Relaxed structures: I-42d CuBSe2(110) on Fm-3m SrO(100)

3 cells of CuBSe2(110) on 8 of SrO(100), with [1-10] along [011]; the film is strained by +0.7% and −2.4% in the plane and +0.3% along its normal. The learned potential PET-MAD placed the film on the substrate, for up to three pairs of terminations. DFT then relaxed up to 6 Å on each side of the interface, with the rest of the substrate held and the rest of the film rigid, and the same atoms of each slab alone.

The interface (30 B, 30 Cu, 56 O, 60 Se and 56 Sr atoms), relaxed in r2SCAN+rVV10:
232
Lattice="-7.2816 0 0 -3.6408 -14.5632 0 0 0 50.4" pbc="T T F"
Sr -7.282 -10.922 7.081
Sr -3.641 -10.922 7.081
Sr -7.282 -7.282 7.081
Sr -3.641 -7.282 7.081
Sr -7.282 -3.641 7.081
Sr -3.641 -3.641 7.081
Sr -3.641 0 7.081
Sr 0 0 7.081
O -9.103 -12.747 7.152
O -5.462 -12.747 7.152
O -9.103 -9.106 7.152
O -5.462 -9.106 7.152
O -5.462 -5.466 7.152
O -1.821 -5.466 7.152
O -5.462 -1.825 7.152
O -1.821 -1.825 7.152
Sr -9.102 -12.741 9.631
Sr -5.461 -12.741 9.631
O -7.283 -10.921 9.633
O -3.642 -10.921 9.633
Sr -9.102 -9.1 9.631
Sr -5.461 -9.1 9.631
O -7.283 -7.28 9.633
O -3.642 -7.28 9.633
Sr -5.461 -5.46 9.631
Sr -1.82 -5.46 9.631
O -7.283 -3.639 9.633
O -3.642 -3.639 9.633
Sr -5.461 -1.819 9.631
Sr -1.82 -1.819 9.631
O -3.642 0.001 9.633
O -0.001 0.001 9.633
O -9.102 -12.743 12.213
O -5.461 -12.743 12.213
Sr -7.282 -10.922 12.213
Sr -3.641 -10.922 12.213
O -9.102 -9.102 12.213
O -5.461 -9.102 12.213
Sr -7.282 -7.282 12.213
Sr -3.641 -7.282 12.213
O -5.461 -5.461 12.213
O -1.82 -5.461 12.213
Sr -7.282 -3.641 12.213
Sr -3.641 -3.641 12.213
O -5.461 -1.82 12.213
O -1.82 -1.82 12.213
Sr -3.641 0 12.213
Sr 0 0 12.213
Sr -9.102 -12.743 14.787
Sr -5.461 -12.743 14.787
O -7.282 -10.922 14.787
O -3.641 -10.922 14.787
Sr -9.102 -9.102 14.787
Sr -5.461 -9.102 14.787
O -7.282 -7.282 14.787
O -3.641 -7.282 14.787
Sr -5.461 -5.461 14.787
Sr -1.82 -5.461 14.787
O -7.282 -3.641 14.787
O -3.641 -3.641 14.787
Sr -5.461 -1.82 14.787
Sr -1.82 -1.82 14.787
O -3.641 0 14.787
O 0 0 14.787
O -9.102 -12.743 17.362
O -5.461 -12.743 17.362
Sr -7.282 -10.922 17.362
Sr -3.641 -10.922 17.362
O -9.102 -9.102 17.362
O -5.461 -9.102 17.362
Sr -7.282 -7.282 17.362
Sr -3.641 -7.282 17.362
O -5.461 -5.461 17.362
O -1.82 -5.461 17.362
Sr -7.282 -3.641 17.362
Sr -3.641 -3.641 17.362
O -5.461 -1.82 17.362
O -1.82 -1.82 17.362
Sr -3.641 0 17.362
Sr 0 0 17.362
Sr -9.108 -9.106 19.93
Sr -5.473 -9.107 19.926
O -3.649 -7.283 19.926
Sr -5.471 -5.46 19.92
Sr -1.833 -5.464 19.913
O -7.29 -3.639 19.928
Sr -5.469 -1.819 19.941
Sr -1.834 -1.815 19.943
Sr -9.115 -12.743 19.954
Sr -5.466 -12.745 19.954
O -7.289 -10.929 19.963
O -3.651 -10.925 19.972
O -7.293 -7.281 19.952
O -3.653 -3.638 19.964
O -3.649 0.001 19.968
O -0.011 -0.002 19.985
O -9.126 -12.73 22.432
O -9.105 -9.1 22.414
O -5.478 -9.098 22.384
Sr -3.669 -7.263 22.422
O -5.475 -5.468 22.399
O -1.837 -5.474 22.377
Sr -7.326 -3.682 22.424
O -5.476 -1.83 22.442
O -1.844 -1.82 22.431
O -5.476 -12.739 22.468
Sr -7.299 -10.896 22.493
Sr -3.651 -10.892 22.518
Sr -7.298 -7.283 22.492
Sr -3.655 -3.659 22.516
Sr -3.667 -0.017 22.506
Sr -0.005 -0.013 22.542
Se -6.731 -12.842 25.296
Se -6.727 -3.035 25.441
Se -3.141 -8.117 25.451
Se -9.981 -13.194 26.04
Se -6.372 -8.326 26.056
Se -2.694 -3.425 26.051
Cu -4.779 -12.098 26.272
Cu -8.459 -7.255 26.293
Cu -4.72 -2.277 26.263
B -8.181 -12.276 26.479
B -4.606 -7.36 26.47
B -0.938 -2.458 26.514
Cu -6.801 -13.816 27.474
Cu -6.799 -4.153 27.521
Se -8.39 -10.573 27.594
Cu -3.103 -9.091 27.596
Se -4.777 -5.668 27.571
Se -1.144 -0.789 27.635
B -10.34 -14.222 27.801
B -6.697 -9.403 27.797
B -3.056 -4.525 27.776
Se -4.97 -10.55 28
Se -8.615 -5.674 27.989
Se -4.965 -0.788 28.024
Se -10.445 -12.983 29.493
Se -6.809 -8.143 29.485
Se -3.171 -3.289 29.48
Cu -4.844 -6.873 29.643
B -4.806 -11.753 29.678
Cu -8.471 -11.737 29.671
B -8.445 -6.894 29.667
B -4.802 -2.037 29.672
Cu -1.201 -2.033 29.669
Se -6.476 -12.976 29.804
Se -2.842 -8.111 29.805
Se -6.478 -3.262 29.799
Se -4.67 -10.542 31.351
Se -8.311 -5.687 31.351
Se -4.67 -0.833 31.351
B -6.647 -14.179 31.527
Cu -10.292 -14.15 31.525
Cu -6.651 -9.295 31.525
B -3.007 -9.325 31.527
B -6.648 -4.471 31.527
Cu -3.01 -4.441 31.525
Se -8.627 -10.545 31.703
Se -4.986 -5.69 31.703
Se -1.345 -0.836 31.703
Se -6.804 -12.971 33.219
Se -3.163 -8.116 33.219
Se -6.804 -3.262 33.219
B -8.466 -11.752 33.398
Cu -4.826 -11.723 33.399
Cu -8.466 -6.869 33.399
B -4.826 -6.897 33.398
Cu -4.826 -2.014 33.399
B -1.185 -2.043 33.398
Se -10.128 -12.971 33.573
Se -6.487 -8.116 33.573
Se -2.847 -3.262 33.573
Se -8.311 -10.542 35.092
Se -4.67 -5.687 35.092
Se -1.029 -0.833 35.092
B -10.288 -14.179 35.268
Cu -6.651 -14.15 35.266
B -6.648 -9.325 35.268
Cu -3.01 -9.295 35.266
B -3.007 -4.471 35.268
Cu -6.651 -4.441 35.266
Se -4.986 -10.545 35.444
Se -8.627 -5.69 35.444
Se -4.986 -0.836 35.444
Se -10.445 -12.971 36.96
Se -6.804 -8.116 36.96
Se -3.163 -3.262 36.96
B -4.826 -11.752 37.139
Cu -8.466 -11.723 37.14
B -8.466 -6.897 37.139
Cu -4.826 -6.869 37.14
B -4.826 -2.043 37.139
Cu -1.185 -2.014 37.14
Se -6.487 -12.971 37.314
Se -2.847 -8.116 37.314
Se -6.487 -3.262 37.314
Se -4.664 -10.537 38.866
Se -8.305 -5.683 38.866
Se -4.664 -0.829 38.866
Cu -10.311 -14.162 38.985
B -6.628 -14.177 38.992
Cu -6.67 -9.308 38.985
B -2.987 -9.323 38.992
B -6.628 -4.468 38.992
Cu -3.029 -4.453 38.985
Se -8.636 -10.572 39.173
Se -4.995 -5.718 39.173
Se -1.354 -0.863 39.173
Se -6.78 -12.95 40.655
Se -3.139 -8.096 40.655
Se -6.78 -3.241 40.655
B -8.512 -11.832 40.868
B -4.871 -6.977 40.868
B -1.231 -2.123 40.868
Se -10.233 -12.984 41.054
Cu -4.939 -11.443 41.148
Se -6.593 -8.13 41.054
Cu -8.579 -6.589 41.148
Se -2.952 -3.275 41.054
Cu -4.939 -1.735 41.148
B -6.447 -9.771 42.229
B -2.806 -4.917 42.229
B -6.447 -0.062 42.229
Cu -6.671 -14.537 42.332
Cu -3.03 -9.682 42.332
Cu -6.671 -4.828 42.332
Se -8.218 -10.741 42.592
Se -4.577 -5.887 42.592
Se -0.937 -1.032 42.592
Se -4.989 -10.422 43.305
Se -8.63 -5.567 43.305
Se -4.989 -0.713 43.305

The strained slab of I-42d CuBSe2(110) alone (30 B, 30 Cu and 60 Se atoms), relaxed in r2SCAN+rVV10:
120
Lattice="-7.2816 0 0 -3.6408 -14.5632 0 0 0 32" pbc="T T F"
Se -6.843 -12.847 7.009
Se -3.202 -7.993 7.009
Se -6.843 -3.138 7.009
Se -10.057 -13.166 7.739
Se -6.416 -8.312 7.739
Se -2.775 -3.457 7.739
Cu -4.885 -12.11 7.983
Cu -8.526 -7.256 7.983
Cu -4.885 -2.401 7.983
B -8.278 -12.204 8.129
B -4.637 -7.35 8.129
B -0.996 -2.496 8.129
Cu -6.792 -13.87 9.153
Cu -3.151 -9.016 9.152
Cu -6.793 -4.161 9.152
Se -8.44 -10.54 9.28
Se -4.8 -5.685 9.28
Se -1.158 -0.831 9.28
B -10.365 -14.242 9.469
B -6.724 -9.387 9.469
B -3.084 -4.533 9.469
Se -4.992 -10.522 9.669
Se -8.633 -5.667 9.669
Se -4.992 -0.813 9.669
Se -10.476 -12.996 11.161
Se -6.835 -8.142 11.161
Se -3.194 -3.287 11.161
Cu -8.503 -11.747 11.337
B -4.829 -11.747 11.338
B -8.469 -6.892 11.338
Cu -4.862 -6.893 11.337
B -4.829 -2.038 11.338
Cu -1.221 -2.038 11.338
Se -6.501 -12.977 11.46
Se -2.86 -8.122 11.46
Se -6.501 -3.268 11.46
Se -4.695 -10.543 13.019
Se -8.336 -5.689 13.019
Se -4.695 -0.834 13.019
Cu -10.317 -14.151 13.193
B -6.673 -14.181 13.195
Cu -6.676 -9.297 13.193
B -3.032 -9.326 13.195
B -6.673 -4.472 13.195
Cu -3.036 -4.442 13.193
Se -8.652 -10.546 13.371
Se -5.011 -5.692 13.371
Se -1.37 -0.837 13.371
Se -6.83 -12.972 14.887
Se -3.189 -8.118 14.887
Se -6.83 -3.263 14.887
B -8.492 -11.753 15.066
Cu -4.851 -11.725 15.067
Cu -8.492 -6.87 15.067
B -4.851 -6.899 15.066
Cu -4.851 -2.016 15.067
B -1.21 -2.044 15.066
Se -10.154 -12.972 15.241
Se -6.513 -8.118 15.241
Se -2.872 -3.263 15.241
Se -8.336 -10.543 16.76
Se -4.695 -5.689 16.76
Se -1.054 -0.834 16.76
B -10.314 -14.181 16.936
Cu -6.676 -14.151 16.934
B -6.673 -9.326 16.936
Cu -3.035 -9.297 16.934
B -3.032 -4.472 16.936
Cu -6.676 -4.442 16.934
Se -5.011 -10.546 17.112
Se -8.652 -5.692 17.112
Se -5.011 -0.837 17.112
Se -10.47 -12.972 18.628
Se -6.83 -8.118 18.628
Se -3.189 -3.263 18.628
B -4.851 -11.753 18.806
Cu -8.492 -11.725 18.808
B -8.492 -6.899 18.806
Cu -4.851 -6.87 18.808
B -4.851 -2.044 18.806
Cu -1.21 -2.016 18.808
Se -6.513 -12.972 18.982
Se -2.872 -8.118 18.982
Se -6.513 -3.263 18.982
Se -4.689 -10.539 20.534
Se -8.33 -5.685 20.534
Se -4.689 -0.83 20.534
Cu -10.336 -14.163 20.653
B -6.653 -14.178 20.66
Cu -6.695 -9.309 20.653
B -3.012 -9.324 20.66
B -6.653 -4.47 20.66
Cu -3.054 -4.455 20.653
Se -8.661 -10.573 20.841
Se -5.021 -5.719 20.841
Se -1.38 -0.865 20.841
Se -6.805 -12.952 22.323
Se -3.165 -8.097 22.323
Se -6.805 -3.243 22.323
B -8.537 -11.833 22.536
B -4.897 -6.979 22.536
B -1.256 -2.124 22.536
Se -10.259 -12.986 22.722
Se -6.618 -8.131 22.722
Se -2.977 -3.277 22.722
Cu -4.964 -11.445 22.816
Cu -8.605 -6.59 22.816
Cu -4.964 -1.736 22.816
B -6.472 -9.773 23.897
B -2.831 -4.918 23.897
B -6.472 -0.064 23.897
Cu -6.697 -14.538 24
Cu -3.056 -9.684 24
Cu -6.697 -4.83 24
Se -8.243 -10.742 24.26
Se -4.603 -5.888 24.26
Se -0.962 -1.034 24.26
Se -5.014 -10.423 24.973
Se -8.655 -5.569 24.973
Se -5.014 -0.714 24.973
